Relaxed point defects in ScGaZnO4 (P2/m)

Each is one defect in a periodic cell, named by the atoms that it adds and removes. Nearby atoms may have rearranged, and its site needn't be the most stable one. Unless it was free, the lattice is the bulk crystal's, which may come from another functional.

One interstitial H atom (Ga12HO48Sc12Zn12, charge +1), loosely relaxed in r2SCAN:
85
Lattice="3.731 3.25 8.5678 1.9393 6.4999 -8.599 -5.6703 9.7499 0.0312" pbc="T T T"
Sc -0.899 11.394 -8.49
O -2.717 14.57 -7.907
O 0.027 9.735 -7.46
Zn -2.641 14.354 -6.061
Zn 2.908 8.096 -5.672
Ga 0.078 6.5 -5.52
Ga 0.04 9.741 -5.526
Ga 0.042 13.021 -5.531
O 1.993 6.29 -5.443
O -0.885 11.382 -5.351
O -0.866 14.69 -5.279
O -0.888 8.097 -5.242
O 1.883 9.683 -5.223
O -3.695 13.022 -5.166
H 2.244 5.837 -4.578
O 0.161 6.454 -3.417
O 0.073 9.772 -3.368
O 0.064 13.048 -3.395
O 2.72 8.057 -3.284
O -2.992 14.812 -3.25
O -2.9 11.454 -3.138
Zn -0.91 8.103 -3.007
Ga 1.906 9.737 -3.017
Zn -0.942 11.404 -2.998
Ga -3.792 13.096 -2.99
Zn -1.02 14.641 -2.977
Zn -0.914 4.9 -2.789
O 0.043 16.266 -2.763
Ga 1.84 6.584 -2.584
O 1.939 9.748 -1.081
O -3.84 9.82 -1.139
O 1.924 13.017 -1.125
O -0.835 8.059 -1.014
O 4.569 8.253 -0.98
O -0.938 11.373 -1.023
O -3.816 13.101 -1.041
O -1.116 14.516 -0.957
O -0.936 4.909 -0.866
O 1.899 6.54 -0.781
Sc -0.027 16.24 -0.397
Sc -2.81 8.119 -0.317
Sc 0.042 9.75 -0.108
Sc -2.845 11.41 -0.148
Sc -0.01 12.993 -0.057
Sc 0.005 0.033 -0.036
Sc 2.851 11.404 -0.041
Sc 0.02 3.281 0.086
Sc -0.028 6.534 0.223
Sc 2.88 4.864 0.289
Sc 2.887 8.179 0.281
O -1.913 9.729 0.922
O 0.973 11.373 0.93
O 0.904 14.651 0.874
O 1.025 1.619 0.96
O 3.95 6.524 1.043
O 0.928 4.865 1.076
O -1.952 6.574 1.128
O 0.898 8.243 1.065
O 3.849 9.888 1.112
O -1.844 12.865 1.122
Ga -1.923 9.739 2.763
Zn 0.904 14.609 2.829
Zn 0.918 11.338 2.857
O 2.943 4.876 2.958
Ga 3.867 6.513 3.006
O 2.908 8.129 2.963
Zn 0.92 8.177 3.049
Zn 0.95 4.848 3.063
Ga -1.868 12.948 3.065
O -0.064 6.503 3.34
O -2.768 11.289 3.355
O -0.008 12.974 3.426
O -0.202 9.816 3.489
O 3.769 6.552 5.098
O -1.929 13.059 5.149
O 0.923 8.137 5.23
O 0.887 4.875 5.287
Ga -0.034 6.522 5.549
Ga -0.064 9.745 5.53
Ga -0.068 13.054 5.487
Zn -2.923 11.417 5.644
O 0.844 11.398 5.565
Zn 2.825 4.936 5.691
O 0.107 9.626 7.47
O 2.789 4.946 7.617

One interstitial H atom (Ga12HO48Sc12Zn12, charge -1), relaxed in r2SCAN:
85
Lattice="3.731 3.25 8.5678 1.9393 6.4999 -8.599 -5.6703 9.7499 0.0312" pbc="T T T"
Sc -3.729 16.233 -8.527
O 0.077 9.846 -7.52
O -2.797 14.63 -7.548
Zn 2.871 8.086 -5.716
O -0.868 8.173 -5.687
Zn -2.801 11.427 -5.695
Ga 0.043 9.786 -5.561
Ga 0.109 13.001 -5.556
Ga 0.033 6.525 -5.519
Zn -2.74 14.629 -5.529
O -0.869 11.414 -5.292
O 1.873 6.495 -5.226
O 1.873 9.688 -5.211
O -3.795 13.012 -5.189
O -0.046 6.72 -3.499
O 0.014 9.763 -3.407
O 0.109 13.042 -3.396
O -2.607 14.628 -3.401
O 2.738 8.054 -3.112
O -2.94 11.453 -3.069
Ga 1.828 6.357 -3.033
Ga 1.849 9.698 -3.025
Zn -0.972 11.439 -3.003
Ga -3.848 13.151 -2.999
Zn -1.01 8.212 -2.809
Zn -0.826 14.638 -2.78
H 0.958 4.876 -2.698
O 1.88 9.795 -1.076
O 1.904 12.948 -1.068
O -0.927 4.877 -1.013
O 1.904 6.449 -1.045
O -3.8 9.711 -1.038
O -0.919 11.389 -1.021
O -3.771 13.06 -1.01
O -0.917 17.874 -0.99
O -1.012 8.136 -0.886
O -0.989 14.638 -0.858
Sc 2.843 8.118 -0.135
Sc -2.825 11.386 -0.127
Sc 0.01 3.274 -0.002
Sc 0.014 6.483 -0.013
Sc 0.005 9.776 -0.007
Sc 0.007 12.991 0.003
Sc 0.005 16.273 0.04
Sc 2.832 4.877 0.216
Sc -2.82 8.136 0.242
Sc 2.84 11.379 0.221
O 1 1.63 0.93
O 0.992 8.132 0.915
O 1.017 14.628 0.928
O 0.89 4.877 1
O 0.9 11.381 0.989
O -1.851 6.426 1.08
O 3.796 6.574 1.072
O 3.784 9.679 1.068
O -1.856 9.844 1.075
O -1.853 12.908 1.076
O 2.863 4.829 2.878
O -2.705 8.134 2.946
Zn 0.979 8.126 2.857
Zn 0.913 4.837 3.007
Ga -1.835 9.768 3.041
Zn 0.914 11.412 2.997
Ga -1.887 12.971 3.035
Ga 3.767 6.472 3.052
O 2.878 8.124 3.297
O -2.809 11.353 3.304
O 0.001 6.526 3.38
O -0.002 9.731 3.374
O -0.057 13.068 3.383
O 3.679 6.28 5.074
O -1.831 9.729 5.201
O -1.923 12.994 5.191
O 0.836 4.826 5.284
O 0.831 11.429 5.281
O 0.887 8.131 5.495
Zn 2.898 8.124 5.549
Ga -0.003 6.489 5.588
Ga -0.008 9.77 5.594
Zn -2.904 11.328 5.618
Ga -0.09 13.057 5.58
Zn 2.725 4.787 5.78
O -0.041 9.816 7.539
O 2.72 4.865 7.702
Sc 0.922 8.133 8.454

One interstitial H atom (Ga12HO48Sc12Zn12, atomic moments summing to 0.7 μB), loosely relaxed in r2SCAN:
85
Lattice="3.731 3.25 8.5678 1.9393 6.4999 -8.599 -5.6703 9.7499 0.0312" pbc="T T T"
Sc 1.944 6.503 -8.586
Sc -0.9 11.381 -8.58
O -2.759 14.628 -7.615
O 0.057 9.761 -7.517
Zn 2.88 8.125 -5.676
Zn -2.797 11.383 -5.651
Ga 0.052 6.516 -5.554
Ga 0.052 9.76 -5.561
Ga 0.061 13.006 -5.56
Zn -2.786 14.631 -5.632
O -0.864 8.144 -5.397
O -0.855 11.386 -5.355
O -0.842 14.629 -5.364
O 1.889 6.504 -5.237
O 1.884 9.745 -5.235
O -3.78 13.007 -5.203
O 0.05 6.558 -3.422
O 0.058 9.762 -3.384
O 0.076 13.008 -3.375
O -2.835 14.629 -3.266
O 2.8 8.128 -3.241
O -2.873 11.385 -3.211
Ga 1.894 6.494 -3.053
Ga 1.889 9.75 -3.04
Ga -3.785 13.015 -3.024
Zn -0.939 8.154 -2.915
Zn -0.931 11.389 -2.945
Zn -0.911 14.633 -2.923
H 0.816 4.877 -2.063
O 1.913 6.522 -1.085
O -3.78 9.753 -1.063
O 1.895 9.763 -1.089
O -3.759 12.987 -1.056
O 1.898 12.999 -1.088
O -0.959 8.128 -0.954
O -0.956 11.371 -0.966
O -0.968 14.632 -0.952
O -0.952 17.889 -0.958
O -0.994 4.88 -0.95
Sc 0.005 3.253 0.007
Sc 0.002 6.508 0.007
Sc -2.835 8.127 0.009
Sc 2.845 8.135 -0.029
Sc 0.004 9.756 -0.001
Sc -2.824 11.375 0.003
Sc 2.836 11.379 0.006
Sc 0.001 12.999 -0.016
Sc 0.002 16.259 -0.004
Sc -2.822 14.628 0.05
O 0.957 4.881 0.944
O 0.974 8.129 0.948
O 0.959 11.381 0.947
O 0.96 14.627 0.946
O 0.975 1.632 0.951
O 3.789 6.515 1.047
O -1.884 6.506 1.083
O -1.885 9.749 1.077
O 3.784 9.75 1.056
O -1.876 12.989 1.077
Zn 0.929 4.87 2.938
Zn 0.946 8.13 2.917
Zn 0.929 11.384 2.929
Ga 3.787 6.497 3.01
Ga -1.877 9.749 3.029
Ga -1.884 12.997 3.036
O 2.872 4.867 3.137
O 2.885 8.13 3.233
O -2.789 11.37 3.246
O -0.045 6.508 3.361
O -0.046 9.751 3.362
O -0.053 13.01 3.37
O 3.77 6.442 5.141
O -1.864 9.755 5.224
O -1.887 13.003 5.21
O 0.86 4.873 5.332
O 0.857 11.384 5.341
O 0.883 8.127 5.355
Ga -0.034 6.505 5.561
Zn 2.834 8.128 5.61
Ga -0.034 9.748 5.555
Ga -0.054 13.011 5.552
Zn 2.787 4.851 5.67
Zn -2.866 11.37 5.66
O -0.044 9.754 7.509
O 2.767 4.881 7.626
